Relaxed structures: amorphous SiO2/HfO2 with an oxide layer of 75% V and 25% Al

Each slab has the added oxide between SiO2 below and HfO2 above. Learned potentials melted, quenched and relaxed it. DFT then relaxed only its middle, for up to 12 steps.

A slab (Al2Hf24O114Si24V6), relaxed in r2SCAN:
170
Lattice="10.5 0 0 0 10.5 0 0 0 30" pbc="T T F"
O 7.79 6.24 5.474
O 4.939 6.402 5.526
O 10.41 6.859 5.464
O 6.233 4.165 5.699
O 9.533 4.225 5.804
O 2.525 7.428 5.849
O 0.733 9.463 5.835
O 2.498 0.951 6.014
Si 6.339 5.727 6.029
O 10.414 1.648 6.121
O 7.831 2.153 6.096
Si 9.263 5.832 6.057
Si 0.988 7.881 6.185
O 5.089 1.95 6.258
Si 1.001 0.464 6.462
Si 9.294 2.764 6.53
Si 6.422 2.822 6.567
Si 3.802 6.824 6.641
Si 3.625 1.691 6.926
O 2.949 3.075 7.412
O 6.349 5.993 7.636
O 4.55 7.909 7.606
O 3.467 5.588 7.674
O 9.305 6.053 7.681
O 0.857 7.606 7.787
O 1.061 4.887 8.024
O 0.977 0.293 8.068
O 7.126 8.416 8.111
O 3.947 0.714 8.159
O 9.174 3.035 8.154
O 6.599 3.22 8.154
Si 2.572 4.368 8.287
Si 5.906 7.375 8.341
Si 0.24 6.236 8.417
O 9.079 9.995 8.799
O 6.504 0.295 8.904
Si 7.905 3.385 9.131
Si 7.565 9.588 9.13
Si 5 0.645 9.34
Si 0.036 10.486 9.306
O 2.721 4.008 9.83
O 5.723 7.228 9.975
O 0.002 1.362 10.131
O 0.184 6.36 10.05
O 4.918 2.038 10.167
O 7.798 2.162 10.235
O 0.769 9.382 10.23
O 4.397 9.959 10.239
O 8.081 4.45 10.401
O 7.418 9.067 10.669
Si 6.342 8.005 11.286
Si 2.416 3.931 11.411
Si 8.007 3.171 11.555
Si 0.568 6.335 11.643
Si 0.159 1.677 11.694
Si 4.873 2.303 11.749
O 1.377 2.755 11.844
O 1.915 5.415 11.844
Si 1.132 9.354 11.805
Si 4.192 9.897 11.833
O 3.828 3.49 12.079
O 9.322 2.389 12.216
O 6.385 2.831 12.188
O 0.697 7.847 12.248
O 2.697 9.45 12.155
O 5.237 8.745 12.253
O 0.461 0.231 12.44
O 7.052 7.08 12.397
O 4.527 0.873 12.457
O 9.983 5.599 12.581
O 8.014 4.113 13.146
Si 9.208 5.03 13.867
V 6.671 3.024 14.122
V 6.767 6.741 14.14
O 5.794 5.468 14.178
O 7.276 1.595 14.371
O 4.988 2.872 14.409
O 8.39 6.223 14.641
O 2.487 10.397 14.867
O 10.055 4.281 15.001
O 6.268 7.862 15.335
O 3.164 7.452 15.464
V 1.807 1.297 15.606
O 2.471 2.928 15.602
O 0.219 1.731 15.828
O 7.092 3.79 15.787
Al 4.161 3.352 15.852
O 0.824 8.806 16.41
O 8.366 8.99 16.412
Hf 2.924 9.18 16.518
O 4.18 4.949 16.556
O 1.494 5.507 16.561
Hf 0.474 3.785 16.736
V 3.027 6.23 16.654
Al 6.57 8.615 16.931
O 4.897 9.571 16.922
O 5.097 2.296 16.997
V 9.819 8.569 17.136
O 2.253 0.739 17.163
O 7.909 1.685 17.221
V 6.759 2.886 17.169
O 9.766 7.064 17.961
O 3.121 7.222 18.039
O 6.838 7.231 18.144
O 9.658 4.354 18.198
O 6.887 4.234 18.346
O 1.653 3.296 18.386
O 6.783 9.744 18.488
O 9.886 9.609 18.562
Hf 4.858 0.332 18.657
Hf 8.251 5.875 18.732
O 2.963 9.636 18.678
O 10.208 1.583 18.769
Hf 8.348 0.717 19.09
Hf 1.568 0.823 19.192
O 6.31 1.677 19.23
O 3.506 1.646 19.417
Hf 10.233 3.308 20.029
Hf 2.845 3.48 20.104
Hf 3.129 8.18 20.107
Hf 6.575 8.368 20.086
Hf 6.643 3.377 20.218
O 1.322 7.344 20.184
O 4.896 7.307 20.249
O 8.395 7.292 20.23
Hf 10.184 8.362 20.232
O 8.433 2.239 20.386
O 4.935 9.87 20.445
O 4.775 4.2 20.487
O 8.25 4.739 20.503
O 1.254 4.659 20.621
O 1.176 9.902 20.588
O 8.295 9.878 20.624
O 1.334 2.127 20.687
O 3.056 3.468 22.233
O 6.554 3.467 22.233
O 10.055 3.467 22.234
O 3.053 8.717 22.234
O 6.555 8.718 22.236
O 10.055 8.718 22.236
O 3.056 0.743 22.429
O 6.557 0.742 22.428
O 10.054 0.742 22.433
O 3.058 5.993 22.426
O 6.554 5.992 22.429
O 10.056 5.991 22.433
Hf 1.306 4.879 22.717
Hf 4.806 4.878 22.718
Hf 8.304 4.879 22.718
Hf 1.305 10.128 22.721
Hf 4.805 10.13 22.718
Hf 8.305 10.128 22.723
Hf 3.056 2.215 23.816
Hf 6.556 2.213 23.816
Hf 10.055 2.214 23.818
Hf 3.057 7.463 23.816
Hf 6.555 7.463 23.819
Hf 10.056 7.463 23.819
O 1.306 1.066 24.243
O 4.807 1.067 24.243
O 8.304 1.066 24.247
O 1.306 3.505 24.187
O 4.805 3.507 24.189
O 8.301 3.506 24.188
O 1.308 6.314 24.242
O 4.806 6.316 24.245
O 8.304 6.317 24.242
O 1.305 8.753 24.191
O 4.801 8.757 24.188
O 8.305 8.756 24.194

A slab (Al2Hf24O114Si24V6), relaxed in r2SCAN:
170
Lattice="10.5 0 0 0 10.5 0 0 0 30" pbc="T T F"
O 7.074 5.351 5.428
O 8.519 3.264 5.499
O 4.987 6.878 5.588
O 9.658 9.838 5.62
O 0.181 1.954 5.768
O 0.359 4.674 5.78
O 10.15 7.222 5.791
O 5.812 2.971 5.867
O 3.707 4.437 5.903
O 2.232 6.563 5.858
O 7.643 7.976 5.869
Si 7.146 3.866 6.097
Si 6.57 6.749 6.079
Si 9.993 3.36 6.191
Si 3.713 6.039 6.251
Si 9.18 8.419 6.296
Si 0.029 0.477 6.419
Si 0.732 6.16 6.36
O 3.584 1.677 6.511
Si 4.358 3.107 6.6
O 1.559 10.446 6.628
Si 2.772 0.63 7.47
O 7.267 3.893 7.721
O 6.54 6.491 7.667
O 9.819 3.483 7.802
O 9.779 0.637 7.864
O 3.912 6.239 7.855
O 9.44 8.628 7.915
O 0.684 6.24 7.99
O 3.672 9.899 8.072
O 4.418 3.445 8.171
O 2.139 1.494 8.698
Si 8.556 4.02 8.676
Si 5.299 6.483 8.679
Si 9.726 9.904 8.94
O 8.817 5.601 8.999
O 5.295 7.992 9.235
Si 10.291 6.209 9.335
Si 4.164 9.129 9.413
Si 4.456 3.947 9.685
O 5.429 5.272 9.755
O 0.604 10.205 9.848
O 8.452 9.97 9.938
O 8.34 3.12 9.993
Si 1.387 1.155 10.1
O 10.28 7.618 10.183
O 2.985 8.349 10.227
O 3.037 4.435 10.348
O 0.369 5.143 10.41
O 4.864 10.231 10.362
O 0.227 2.184 10.522
O 4.881 2.653 10.569
O 2.555 1.33 11.242
Si 9.288 2.533 11.173
Si 8.304 10.142 11.554
Si 3.923 2.096 11.778
Si 3.006 7.906 11.806
Si 10.405 7.88 11.813
O 8.639 1.212 11.85
Si 5.186 10.046 11.942
Si 2.894 4.773 11.952
Si 0.007 5.008 11.995
O 3.39 6.336 12.1
O 6.797 9.799 12.097
O 9.508 3.753 12.239
O 9.385 9.089 12.208
O 1.452 8.167 12.268
O 9.936 6.456 12.489
O 4.205 8.829 12.471
O 4.75 0.968 12.624
O 3.639 3.471 12.643
O 1.44 4.703 12.652
O 9.014 0.574 14.535
O 2.777 10.152 15.082
O 5.599 9.196 15.298
O 5.835 3.734 15.397
O 2.455 7.557 15.609
O 0.122 8.987 15.594
O 6.212 6.537 15.894
Al 4.327 10.328 15.928
V 9.177 10.328 15.903
O 8.365 8.46 15.968
V 1.984 8.983 16.08
V 6.615 8.207 16.202
O 5.14 1.267 16.309
O 8.781 2.651 16.461
V 5.668 4.937 16.485
Hf 6.778 2.16 16.811
O 7.688 0.216 16.896
O 10.154 6.392 16.924
O 10.345 0.615 17.012
V 9.985 7.946 17.064
O 4.144 4.872 17.24
O 3.547 9.514 17.317
O 0.541 3.887 17.472
V 10.045 2.585 17.622
O 6.787 4.232 17.626
O 6.336 8.54 17.805
O 1.068 8.657 17.793
O 9.119 8.47 18.536
O 6.734 1.759 18.736
O 0.537 1.797 18.965
O 9.058 3.342 19.003
Al 3.711 9.799 19.046
Hf 7.188 10.138 18.985
Hf 0.303 10.174 19.089
O 1.934 6.088 19.166
O 5.616 6.139 19.211
Hf 3.769 4.993 19.269
O 8.966 0.434 19.379
O 9.007 5.803 19.407
O 2.243 0.127 19.501
O 5.248 10.484 19.511
Hf 0.365 4.647 19.572
Hf 7.2 4.662 19.643
O 2.358 3.628 19.716
O 5.162 3.673 19.86
O 3.722 8.362 20.107
O 7.25 8.53 20.397
O 0.316 8.539 20.474
Hf 5.641 1.858 20.622
Hf 9.022 7.397 20.58
Hf 1.89 1.905 20.665
Hf 9.056 2.019 20.701
Hf 1.973 7.356 20.696
Hf 5.543 7.418 20.693
O 0.177 3.329 21.038
O 7.405 3.261 20.989
O 3.764 6.054 21.138
O 0.246 0.701 21.201
O 7.278 0.715 21.162
O 3.771 1.29 21.212
O 0.317 6.071 21.165
O 7.222 6.1 21.187
O 2.017 1.982 22.807
O 5.522 1.979 22.807
O 9.02 1.982 22.81
O 2.016 7.233 22.809
O 5.521 7.229 22.804
O 9.022 7.23 22.804
O 2.02 4.703 23.004
O 5.52 4.702 22.997
O 9.021 4.702 23.006
O 2.019 9.955 23.006
O 5.521 9.951 23
O 9.019 9.953 23.001
Hf 0.268 0.569 23.293
Hf 3.771 0.567 23.289
Hf 7.27 0.569 23.291
Hf 0.271 5.819 23.292
Hf 3.77 5.817 23.288
Hf 7.271 5.816 23.287
Hf 2.02 3.231 24.393
Hf 5.52 3.231 24.39
Hf 9.019 3.231 24.396
Hf 2.019 8.481 24.394
Hf 5.521 8.479 24.39
Hf 9.019 8.48 24.39
O 0.27 1.936 24.767
O 3.769 1.934 24.762
O 7.27 1.936 24.766
O 0.27 4.379 24.82
O 3.771 4.376 24.815
O 7.266 4.379 24.817
O 0.268 7.186 24.767
O 3.772 7.184 24.762
O 7.271 7.185 24.76
O 0.267 9.629 24.818
O 3.771 9.626 24.817
O 7.269 9.627 24.817

A slab (Al2Hf24O114Si24V6), relaxed in r2SCAN:
170
Lattice="10.5 0 0 0 10.5 0 0 0 30" pbc="T T F"
O 1.726 0.815 5.423
O 8.563 4.352 5.476
O 9.904 9.843 5.544
O 4.494 1.259 5.622
O 8.873 7.211 5.556
O 7.326 1.817 5.747
O 9.898 2.016 5.781
O 2.766 3.223 5.804
O 5.592 3.574 6.028
Si 0.227 0.651 6.085
Si 2.967 1.622 6.115
Si 8.208 5.837 6.132
O 6.58 5.995 6.085
Si 8.563 2.838 6.162
Si 5.797 2.002 6.29
O 1.761 5.754 6.309
Si 9.53 8.482 6.372
Si 2.728 4.519 6.758
Si 5.654 4.928 6.893
O 0.451 7.987 6.925
O 4.114 5.325 7.019
Si 1.43 6.865 7.46
O 8.553 8.902 7.585
O 0.432 0.506 7.701
O 2.876 1.287 7.709
O 8.64 5.703 7.703
O 8.455 3.114 7.776
O 5.712 1.647 7.86
O 2.737 7.598 8.09
O 2.188 3.916 8.173
O 6.353 4.644 8.34
Si 7.969 4.474 8.55
Si 1.719 0.686 8.684
O 0.811 6.047 8.712
O 6.681 10.021 9.003
Si 8.082 9.222 9.082
Si 5.992 0.983 9.266
O 1.936 9.711 9.299
Si 1.598 4.784 9.38
Si 2.734 8.349 9.589
O 9.167 10.215 9.799
O 4.58 0.816 10.008
O 1.525 1.618 9.976
O 8.373 4.104 10.058
O 7.839 7.969 10.107
O 6.747 2.063 10.191
O 2.944 5.174 10.211
O 0.574 4.1 10.41
O 4.098 8.847 10.361
O 2.06 7.47 10.798
Si 7.835 2.878 11.034
Si 4.219 10.273 11.172
Si 9.34 0.117 11.367
Si 2.701 6.128 11.499
Si 1.577 1.216 11.556
O 8.79 1.657 11.574
Si 7.948 7.92 11.746
O 0.359 0.205 11.879
O 2.905 0.365 11.908
Si 0.762 4.049 12.026
O 8.547 6.441 12.082
O 8.702 9.33 12.168
O 7.377 3.844 12.276
O 5.408 10.25 12.282
O 1.443 2.612 12.382
O 4.006 6.314 12.372
O 1.63 5.348 12.456
O 6.595 7.986 12.639
O 9.849 4.221 12.758
Si 8.431 4.989 12.822
Si 5.746 9.139 13.416
Al 4.163 6.812 13.978
O 4.411 8.528 14.032
O 8.08 5.239 14.38
O 6.604 9.747 14.705
O 5.535 6.28 15.01
O 0.085 6.196 15.201
O 3.096 6.502 15.37
O 9.624 3.317 15.546
Al 6.761 5.124 15.523
O 5.972 3.601 15.747
V 9.615 5.076 15.985
O 1.802 2.86 16.082
O 8.498 9.238 16.497
V 6.658 9.697 16.467
O 7.762 1.498 16.629
V 4.628 6.923 16.58
O 10.442 0.767 16.737
O 0.645 8.451 16.678
O 5.507 0.357 16.816
V 9.324 2.147 16.799
Hf 1.566 6.568 16.795
O 5.917 8.216 16.769
O 8.004 5.325 16.86
V 10.028 9.609 17.143
Hf 5.91 2.371 17.163
O 0.077 5.076 17.349
O 3.309 7.764 17.424
V 2.454 3.301 17.461
O 2.676 4.953 17.496
O 5.128 5.748 17.514
O 3.939 2.302 17.833
O 9.272 2.981 18.212
O 6.672 3.286 18.754
O 9.669 9.528 18.795
O 6.96 9.667 18.844
O 1.576 2.635 18.885
O 1.482 6.878 18.891
Hf 8.223 4.874 19.096
O 9.378 6.559 19.092
O 1.675 10.06 19.126
O 6.913 6.49 19.222
O 4.207 9.958 19.257
Hf 3.02 1.096 19.423
Hf 2.87 8.355 19.383
Hf 8.172 8.147 19.558
O 9.743 4.505 20.375
O 4.368 7.688 20.426
O 4.602 1.491 20.54
O 4.626 4.54 20.506
Hf 5.874 10.131 20.503
O 9.915 1.278 20.619
Hf 0.417 6.395 20.56
Hf 0.495 2.964 20.655
Hf 5.892 3.012 20.672
Hf 5.58 6.22 20.707
Hf 0.282 10.019 20.67
O 9.664 8.28 20.947
O 7.207 4.667 21.035
O 7.017 1.202 21.083
O 1.927 1.255 21.115
O 1.622 4.771 21.11
O 1.738 8.232 21.09
O 6.931 8.351 21.126
O 0.641 2.982 22.739
O 5.89 2.982 22.745
O 0.639 6.484 22.74
O 5.888 6.485 22.745
O 0.638 9.982 22.74
O 5.887 9.983 22.746
O 3.169 2.983 22.939
O 8.418 2.984 22.942
O 3.167 6.483 22.939
O 8.416 6.486 22.943
O 3.166 9.984 22.94
O 8.415 9.984 22.943
Hf 2.055 1.234 23.223
Hf 7.304 1.234 23.231
Hf 2.056 4.732 23.224
Hf 7.306 4.734 23.229
Hf 2.054 8.233 23.224
Hf 7.303 8.235 23.232
Hf 4.641 2.982 24.329
Hf 9.893 2.983 24.327
Hf 4.639 6.482 24.329
Hf 9.892 6.484 24.327
Hf 4.638 9.983 24.33
Hf 9.892 9.983 24.327
O 0.686 1.234 24.695
O 5.935 1.233 24.702
O 0.687 4.731 24.695
O 5.936 4.733 24.699
O 0.687 8.234 24.698
O 5.934 8.233 24.704
O 3.494 1.234 24.752
O 8.746 1.234 24.755
O 3.495 4.733 24.753
O 8.748 4.736 24.754
O 3.494 8.233 24.751
O 8.747 8.235 24.756

A slab (Al2Hf24O114Si24V6), relaxed in r2SCAN:
170
Lattice="10.5 0 0 0 10.5 0 0 0 29" pbc="T T F"
O 9.453 1.031 5.023
O 2.692 1.472 5.035
O 0.976 9.902 5.015
O 9.105 8.671 5.221
O 3.424 9.337 5.208
O 3.265 4.152 5.258
O 4.354 6.725 5.281
O 8.498 3.562 5.404
Si 9.963 10.041 5.534
Si 2.359 10.477 5.63
O 0.69 3.065 5.653
O 5.934 4.643 5.693
O 8.193 6.123 5.748
Si 9.647 2.476 5.818
Si 2.338 2.895 5.785
Si 4.397 5.188 5.896
Si 4.208 8.184 6.028
Si 7.524 4.675 6.133
O 5.645 8.907 6.306
Si 8.807 7.499 6.355
O 10.143 7.243 7.218
O 9.979 10.101 7.156
O 2.252 0.192 7.262
O 2.799 2.696 7.342
O 9.347 2.107 7.381
O 3.351 7.867 7.381
O 7.481 0.161 7.508
O 3.961 5.355 7.464
O 7.769 8.031 7.462
Si 6.704 9.219 7.491
O 7.533 4.379 7.719
Si 9.003 0.622 7.938
Si 2.952 1.328 8.207
Si 3.072 6.487 8.216
O 1.5 6.109 8.35
O 4.458 0.77 8.47
Si 0.334 7.172 8.705
O 5.863 9.131 8.878
Si 7.467 4.54 9.295
O 9.317 0.522 9.491
O 1.235 8.333 9.463
Si 4.816 10.127 9.582
O 2.321 1.625 9.669
O 8.982 4.15 9.735
O 6.916 6.032 9.672
O 3.474 6.848 9.746
O 9.75 6.787 9.859
O 6.422 3.509 9.978
O 1.278 3.999 10.108
O 3.497 9.411 10.195
Si 2.59 8.081 10.366
O 3.856 3.672 10.453
Si 2.421 2.957 10.621
Si 10.262 3.921 10.687
O 5.503 0.155 10.975
Si 9.424 1.053 11.004
O 10.243 2.413 11.226
Si 5.312 3.794 11.159
Si 6.508 6.481 11.205
Si 9.502 6.512 11.465
O 5.825 7.888 11.5
O 8.004 1.333 11.582
O 10.148 5.066 11.819
O 5.562 5.283 11.756
O 10.335 10.44 11.804
O 7.967 6.523 11.916
O 2.277 7.695 11.911
Al 6.416 1.271 12.104
O 2.271 2.533 12.175
O 5.511 2.697 12.303
Al 5.495 9.353 12.278
O 10.239 7.592 12.392
Si 1.188 7.58 13.118
O 4.071 9.492 13.308
O 6.471 10.462 13.303
V 0.072 10.31 13.516
Si 1.874 2.526 13.74
O 1.152 9.01 13.931
O 0.852 1.249 14.022
O 0.927 3.806 14.082
O 1.338 6.381 14.174
O 9.063 10.167 14.154
O 3.127 2.445 14.694
V 4.7 10.101 14.797
O 9.426 5.406 15.071
O 5.347 1.206 15.189
O 8.005 2.254 15.153
V 0.495 5.07 15.202
Hf 7.467 0.405 15.401
O 6.072 9.167 15.397
O 6.622 5.206 15.847
O 3.795 4.737 16.14
O 3.722 9.737 16.082
Hf 4.385 2.754 16.254
Hf 8.142 3.678 16.499
O 10.385 3.656 16.537
O 9.036 10.403 16.627
O 1.374 5.755 16.744
O 4.789 7.053 16.913
O 6.314 2.854 17.228
V 3.196 5.932 17.226
V 6.391 6.111 17.233
O 6.561 0.258 17.409
Hf 5.352 9.133 17.405
O 3.194 2.058 17.55
O 0.283 8.476 17.55
O 8.068 5.432 17.771
V 10.18 10.046 17.813
O 6.926 7.914 17.941
O 0.75 0.921 18.005
O 2.595 7.515 17.981
O 8.722 2.639 18.315
Hf 0.239 2.892 18.341
O 5.624 5.104 18.34
Hf 0.599 6.684 18.574
O 3.12 5.062 18.685
O 4.197 9.852 18.85
Hf 6.692 1.746 19.024
O 10.371 4.777 19.134
O 9.346 9.854 19.26
Hf 3.025 1.367 19.462
O 9.366 7.095 19.488
O 4.864 2.151 19.604
Hf 8.438 5.144 19.744
Hf 7.882 8.511 19.721
Hf 3.024 8.479 19.767
O 1.669 2.806 19.884
Hf 4.671 5.191 20.109
O 4.436 7.024 20.124
O 6.902 10.305 20.102
O 7.031 3.576 20.157
O 1.59 7.009 20.226
O 2.001 10.199 20.203
O 7.03 6.601 20.27
O 3.068 1.534 21.839
O 8.319 1.533 21.84
O 3.068 5.028 21.837
O 8.317 5.03 21.841
O 3.066 8.533 21.834
O 8.316 8.531 21.839
O 0.54 1.537 22.035
O 5.79 1.529 22.028
O 0.538 5.032 22.033
O 5.789 5.026 22.033
O 0.538 8.533 22.035
O 5.788 8.527 22.031
Hf 1.657 3.284 22.323
Hf 6.908 3.278 22.321
Hf 1.652 6.782 22.318
Hf 6.903 6.778 22.322
Hf 1.654 10.284 22.321
Hf 6.905 10.279 22.321
Hf 4.322 1.528 23.422
Hf 9.571 1.533 23.426
Hf 4.319 5.026 23.422
Hf 9.57 5.03 23.425
Hf 4.317 8.527 23.419
Hf 9.567 8.531 23.425
O 3.027 3.282 23.798
O 5.469 3.274 23.847
O 8.276 3.281 23.798
O 0.215 6.78 23.847
O 3.023 6.783 23.79
O 5.464 6.776 23.846
O 8.272 6.784 23.797
O 0.215 10.283 23.846
O 3.024 10.279 23.794
O 5.466 10.278 23.844
O 8.274 10.282 23.797
O 0.219 3.284 23.851

A slab (Al2Hf24O114Si24V6), relaxed in r2SCAN:
170
Lattice="10.5 0 0 0 10.5 0 0 0 30" pbc="T T F"
O 9.097 1.572 5.371
O 8.231 4.339 5.459
O 7.171 6.848 5.461
O 8.261 9.441 5.516
O 0.413 10.182 5.76
Si 9.341 0.075 6.022
O 5.529 4.785 6.131
Si 7.1 5.345 6.141
Si 7.196 8.347 6.148
O 3.192 10.084 6.112
Si 8.939 3.014 6.162
O 5.653 8.899 6.166
O 5.599 0.946 6.345
O 2.897 3.779 6.584
O 10.487 3.394 6.673
Si 4.717 10.113 6.732
Si 1.708 10.411 6.743
O 1.726 1.472 7.182
O 7.702 2.66 7.186
Si 1.526 3.075 7.247
Si 4.393 4.19 7.189
Si 6.295 1.896 7.483
O 9.164 0.213 7.639
O 7.541 5.536 7.701
O 7.702 8.119 7.678
O 5.116 2.912 7.885
O 1.435 9.415 8
O 4.487 10.1 8.341
O 4.138 5.215 8.422
Si 7.386 6.855 8.644
O 6.744 0.899 8.675
O 1.603 3.578 8.781
Si 8.28 0.438 8.96
O 5.848 6.997 9.143
Si 1.46 9.515 9.623
Si 4.987 5.733 9.719
O 8.451 6.722 9.836
O 8.148 9.575 9.834
O 8.78 1.576 9.993
Si 4.387 10.066 9.965
O 0.757 0.392 10.137
O 2.957 9.356 10.209
Si 1.692 3.764 10.347
O 0.661 8.294 10.309
O 6.001 4.612 10.365
O 5.604 9.262 10.634
O 4.332 0.956 10.802
O 3.116 3.168 10.824
O 1.653 5.279 10.868
O 4.044 6.29 10.895
O 0.505 2.917 11.009
Si 7.132 9.431 11.103
Si 0.612 1.362 11.45
Si 8.453 6.804 11.455
Si 8.32 1.546 11.567
Si 3.432 1.887 11.769
Si 6.765 4.327 11.793
Si 2.786 5.931 11.846
O 7.33 0.307 11.939
O 7.528 2.904 11.863
Si 0.672 7.89 11.874
O 7.554 8.088 11.886
O 7.874 5.451 12.049
O 9.926 6.903 12.09
O 2.029 1.182 12.231
O 9.739 1.216 12.327
O 2.067 7.274 12.389
O 0.374 9.215 12.807
O 5.756 4.47 13.018
O 4.144 2.444 13.1
O 3.209 4.984 13.078
Si 4.363 3.978 13.66
O 8.473 8.908 14.376
V 10.133 9.236 14.403
O 4.454 3.973 15.247
O 7.919 6.149 15.266
O 0.289 7.99 15.274
O 10.389 0.178 15.362
Al 7.702 7.868 15.602
O 9.937 4.503 15.705
O 1.905 3.23 15.826
O 5.965 7.827 15.831
O 5.52 1.608 16.211
V 8.472 4.933 16.317
Hf 3.603 2.782 16.617
O 7.515 3.47 16.645
O 7.922 0.748 16.776
O 3.032 0.797 16.752
V 9.609 0.813 16.858
O 8.56 8.387 17.08
O 10.091 2.327 17.23
Hf 0.854 4.068 17.27
V 6.527 2.114 17.363
O 1.29 6.069 17.445
V 5.398 7.299 17.371
Hf 0.137 7.692 17.391
O 3.801 6.962 17.527
O 8.974 5.804 17.748
O 1.816 8.872 17.713
V 2.583 10.422 18.125
O 5.37 3.139 18.181
O 2.622 3.538 18.213
O 9.815 10.301 18.245
O 6.248 6.08 18.297
O 5.802 8.647 18.409
Hf 7.777 9.607 18.716
O 6.54 0.825 18.824
O 1.436 0.881 18.882
O 3.887 0.005 19.221
O 0.359 4.006 19.294
Al 7.892 5.95 19.293
Hf 2.448 6.738 19.331
O 0.303 7.53 19.315
O 7.656 4.178 19.536
O 7.778 7.723 19.648
O 3.856 5.207 19.761
Hf 5.587 4.071 20.092
O 3.704 7.956 20.112
O 9.127 1.935 20.323
Hf 2.329 3.787 20.266
Hf 0.063 0.604 20.402
Hf 5.591 7.707 20.364
O 8.88 9.733 20.394
Hf 5.208 0.885 20.502
O 4.035 2.619 20.454
Hf 9.348 3.832 20.647
O 9.162 5.916 20.637
O 1.62 5.719 20.89
Hf 9.642 7.902 20.893
O 6.141 9.524 20.941
O 6.415 2.398 21.008
O 6.291 5.878 20.955
O 1.192 2.294 21.055
O 0.792 9.311 21.069
O 2.777 0.609 22.591
O 8.029 0.616 22.598
O 2.779 4.112 22.592
O 8.029 4.106 22.597
O 2.779 7.611 22.596
O 8.028 7.611 22.596
O 0.25 0.61 22.786
O 5.501 0.612 22.787
O 0.251 4.112 22.788
O 5.501 4.11 22.79
O 0.25 7.611 22.79
O 5.502 7.61 22.791
Hf 1.366 2.361 23.073
Hf 6.619 2.361 23.083
Hf 1.367 5.862 23.078
Hf 6.616 5.86 23.08
Hf 1.366 9.361 23.076
Hf 6.616 9.362 23.078
Hf 4.029 0.609 24.176
Hf 9.282 0.61 24.181
Hf 4.029 4.109 24.179
Hf 9.282 4.11 24.181
Hf 4.03 7.609 24.18
Hf 9.281 7.61 24.18
O 2.735 2.361 24.546
O 5.177 2.358 24.605
O 7.987 2.364 24.56
O 10.43 2.36 24.602
O 2.735 5.861 24.553
O 5.177 5.859 24.605
O 7.987 5.862 24.553
O 10.428 5.861 24.604
O 2.736 9.365 24.551
O 5.176 9.36 24.602
O 7.986 9.364 24.551
O 10.428 9.361 24.604
